Relaxed structures: P63/mmc NiAs(10-10) on Fm-3m Cu(111)

5 cells of NiAs(10-10) on 16 of Cu(111), with [0001] along [10-1]; the film is strained by +1.0% and −2.7% in the plane and +1.1% along its normal. The learned potential PET-MAD placed the film on the substrate, for up to three pairs of terminations. DFT then relaxed up to 6 Å on each side of the interface, with the rest of the substrate held and the rest of the film rigid, and the same atoms of each slab alone.

The interface (40 As, 96 Cu and 40 Ni atoms), relaxed in r2SCAN+rVV10:
176
Lattice="5.0479 0 0 0 17.4863 0 0 0 38.4" pbc="T T F"
Cu 1.262 0.724 7.588
Cu 3.787 0.724 7.588
Cu 0.001 2.909 7.588
Cu 2.525 2.909 7.588
Cu 1.262 5.095 7.588
Cu 3.787 5.095 7.588
Cu 0.001 7.281 7.588
Cu 2.525 7.281 7.588
Cu 1.262 9.467 7.588
Cu 3.787 9.467 7.588
Cu 0.001 11.653 7.588
Cu 2.525 11.653 7.588
Cu 1.262 13.838 7.588
Cu 3.787 13.838 7.588
Cu 0.001 16.024 7.588
Cu 2.525 16.024 7.588
Cu 0 1.452 9.615
Cu 2.524 1.452 9.615
Cu 1.262 3.638 9.615
Cu 3.786 3.638 9.615
Cu 0 5.824 9.615
Cu 2.524 5.824 9.615
Cu 1.262 8.009 9.615
Cu 3.786 8.009 9.615
Cu 0 10.195 9.615
Cu 2.524 10.195 9.615
Cu 1.262 12.381 9.615
Cu 3.786 12.381 9.615
Cu 0 14.567 9.615
Cu 2.524 14.567 9.615
Cu 1.262 16.752 9.615
Cu 3.786 16.752 9.615
Cu 0.005 0.002 11.648
Cu 2.529 0.002 11.648
Cu 1.267 2.188 11.648
Cu 3.791 2.188 11.648
Cu 0.005 4.374 11.648
Cu 2.529 4.374 11.648
Cu 1.267 6.559 11.648
Cu 3.791 6.559 11.648
Cu 0.005 8.745 11.648
Cu 2.529 8.745 11.648
Cu 1.267 10.931 11.648
Cu 3.791 10.931 11.648
Cu 0.005 13.117 11.648
Cu 2.529 13.117 11.648
Cu 1.267 15.303 11.648
Cu 3.791 15.303 11.648
Cu 1.28 0.722 13.684
Cu 3.814 0.725 13.692
Cu 0.021 2.91 13.714
Cu 2.539 2.923 13.697
Cu 1.278 5.082 13.693
Cu 3.803 5.104 13.688
Cu 0.002 7.282 13.69
Cu 2.517 7.284 13.693
Cu 1.257 9.463 13.708
Cu 3.783 9.483 13.691
Cu 5.038 11.645 13.684
Cu 2.507 11.658 13.685
Cu 1.258 13.842 13.705
Cu 3.789 13.849 13.695
Cu 0.004 16.016 13.702
Cu 2.529 16.038 13.69
Cu 2.557 1.473 15.699
Cu 3.824 3.681 15.748
Cu 0.07 5.796 15.729
Cu 2.543 5.826 15.731
Cu 3.783 8.046 15.702
Cu 1.194 12.352 15.735
Cu 3.764 12.391 15.701
Cu 2.511 14.612 15.728
Cu 1.228 16.727 15.748
Cu 0.073 1.429 15.761
Cu 1.281 3.625 15.826
Cu 1.228 7.995 15.782
Cu 0.015 10.175 15.787
Cu 2.501 10.223 15.751
Cu 0.006 14.556 15.815
Cu 3.799 16.758 15.756
Cu 2.413 0.037 17.645
Cu 3.902 2.193 17.647
Cu 3.935 6.591 17.601
Cu 2.39 13.125 17.604
Cu 2.474 8.741 17.716
Cu 3.844 10.979 17.715
Cu 2.539 4.423 17.828
Cu 3.784 15.296 17.826
Cu 5.006 0.026 17.928
Cu 1.307 2.18 17.945
Cu 1.328 6.581 17.889
Cu 4.998 13.11 17.895
Cu 0.051 4.4 17.974
Cu 0.005 8.746 17.98
Cu 1.269 10.957 17.977
Cu 1.222 15.31 17.975
As 3.165 9.859 19.648
As 3.072 2.884 19.658
As 3.057 6.339 19.667
As 3.271 13.379 19.667
As 3.25 16.837 19.657
Ni 1.89 1.095 20.587
Ni 4.438 1.14 20.586
Ni 1.809 4.616 20.604
Ni 1.832 8.113 20.56
Ni 4.377 8.1 20.632
Ni 1.95 11.618 20.635
Ni 4.495 11.607 20.558
Ni 4.519 15.105 20.6
Ni 4.35 4.607 20.662
Ni 1.978 15.111 20.661
As 0.618 2.855 21.599
As 0.591 6.368 21.601
As 0.639 9.859 21.586
As 0.688 13.352 21.6
As 0.661 16.865 21.598
As 3.164 1.118 22.616
As 3.111 8.112 22.623
As 3.218 11.61 22.624
As 3.219 15.107 22.649
As 3.11 4.615 22.65
Ni 1.887 2.847 23.68
Ni 4.412 2.878 23.686
Ni 1.876 6.369 23.681
Ni 4.4 6.364 23.69
Ni 4.428 9.834 23.675
Ni 1.901 9.888 23.675
Ni 1.929 13.358 23.689
Ni 4.452 13.353 23.682
Ni 1.915 16.843 23.684
Ni 4.44 16.875 23.68
As 0.64 1.118 24.749
As 0.64 4.615 24.749
As 0.64 8.112 24.749
As 0.64 11.61 24.749
As 0.64 15.107 24.749
As 3.163 2.866 25.747
As 3.163 6.364 25.747
As 3.163 9.861 25.747
As 3.163 13.358 25.747
As 3.163 16.855 25.747
Ni 1.908 1.119 26.811
Ni 4.418 1.117 26.81
Ni 1.908 4.616 26.811
Ni 4.418 4.614 26.81
Ni 1.908 8.114 26.811
Ni 4.418 8.111 26.81
Ni 1.908 11.611 26.811
Ni 4.418 11.609 26.81
Ni 1.908 15.108 26.811
Ni 4.418 15.106 26.81
As 0.639 2.866 27.811
As 0.639 6.363 27.811
As 0.639 9.861 27.811
As 0.639 13.358 27.811
As 0.639 16.855 27.811
As 3.161 1.117 28.955
As 3.161 4.614 28.955
As 3.161 8.111 28.955
As 3.161 11.609 28.955
As 3.161 15.106 28.955
Ni 1.855 2.868 29.797
Ni 4.468 2.864 29.796
Ni 1.855 6.366 29.797
Ni 4.468 6.361 29.796
Ni 1.855 9.863 29.797
Ni 4.468 9.858 29.796
Ni 1.855 13.36 29.797
Ni 4.468 13.356 29.796
Ni 1.855 16.858 29.797
Ni 4.468 16.853 29.796
As 0.637 1.118 30.897
As 0.637 4.615 30.897
As 0.637 8.112 30.897
As 0.637 11.61 30.897
As 0.637 15.107 30.897

The strained slab of P63/mmc NiAs(10-10) alone (40 As and 40 Ni atoms), relaxed in r2SCAN+rVV10:
80
Lattice="5.0479 0 0 0 17.4863 0 0 0 25.6" pbc="T T F"
As 3.51 2.913 7.102
As 2.822 6.317 7.103
As 3.441 9.76 7.137
As 2.885 16.961 7.134
As 3.183 13.37 7.19
Ni 1.959 1.494 8.232
Ni 1.96 4.298 8.242
Ni 4.371 4.93 8.242
Ni 4.372 7.74 8.231
Ni 1.917 11.335 8.215
Ni 4.411 15.395 8.213
Ni 4.378 0.918 8.256
Ni 1.954 8.309 8.258
Ni 4.352 11.673 8.271
Ni 1.977 15.043 8.271
As 0.639 13.361 9.027
As 0.334 2.909 9.071
As 0.949 6.321 9.07
As 0.388 9.771 9.058
As 0.901 16.95 9.059
As 3.128 1.121 10.245
As 3.165 4.617 10.249
As 3.207 8.112 10.244
As 3.029 11.614 10.231
As 3.3 15.105 10.231
Ni 1.893 2.876 11.245
Ni 4.439 6.356 11.247
Ni 4.432 13.285 11.24
Ni 1.901 13.434 11.243
Ni 4.42 2.858 11.281
Ni 1.911 6.376 11.28
Ni 1.888 9.817 11.267
Ni 4.412 9.915 11.255
Ni 1.919 16.806 11.256
Ni 4.443 16.9 11.267
As 0.642 1.119 12.31
As 0.642 4.617 12.31
As 0.642 8.114 12.31
As 0.642 11.611 12.31
As 0.642 15.108 12.31
As 3.166 2.868 13.308
As 3.166 6.365 13.308
As 3.166 9.862 13.308
As 3.166 13.36 13.308
As 3.166 16.857 13.308
Ni 1.91 1.121 14.372
Ni 4.42 1.118 14.371
Ni 1.91 4.618 14.372
Ni 4.42 4.616 14.371
Ni 1.91 8.115 14.372
Ni 4.42 8.113 14.371
Ni 1.91 11.612 14.372
Ni 4.42 11.61 14.371
Ni 1.91 15.11 14.372
Ni 4.42 15.107 14.371
As 0.641 2.867 15.372
As 0.641 6.365 15.372
As 0.641 9.862 15.372
As 0.641 13.359 15.372
As 0.641 16.857 15.372
As 3.163 1.118 16.515
As 3.163 4.616 16.515
As 3.163 8.113 16.515
As 3.163 11.61 16.515
As 3.163 15.107 16.515
Ni 1.857 2.87 17.358
Ni 4.47 2.865 17.357
Ni 1.857 6.367 17.358
Ni 4.47 6.363 17.357
Ni 1.857 9.864 17.358
Ni 4.47 9.86 17.357
Ni 1.857 13.362 17.358
Ni 4.47 13.357 17.357
Ni 1.857 16.859 17.358
Ni 4.47 16.854 17.357
As 0.639 1.119 18.458
As 0.639 4.617 18.458
As 0.639 8.114 18.458
As 0.639 11.611 18.458
As 0.639 15.108 18.458
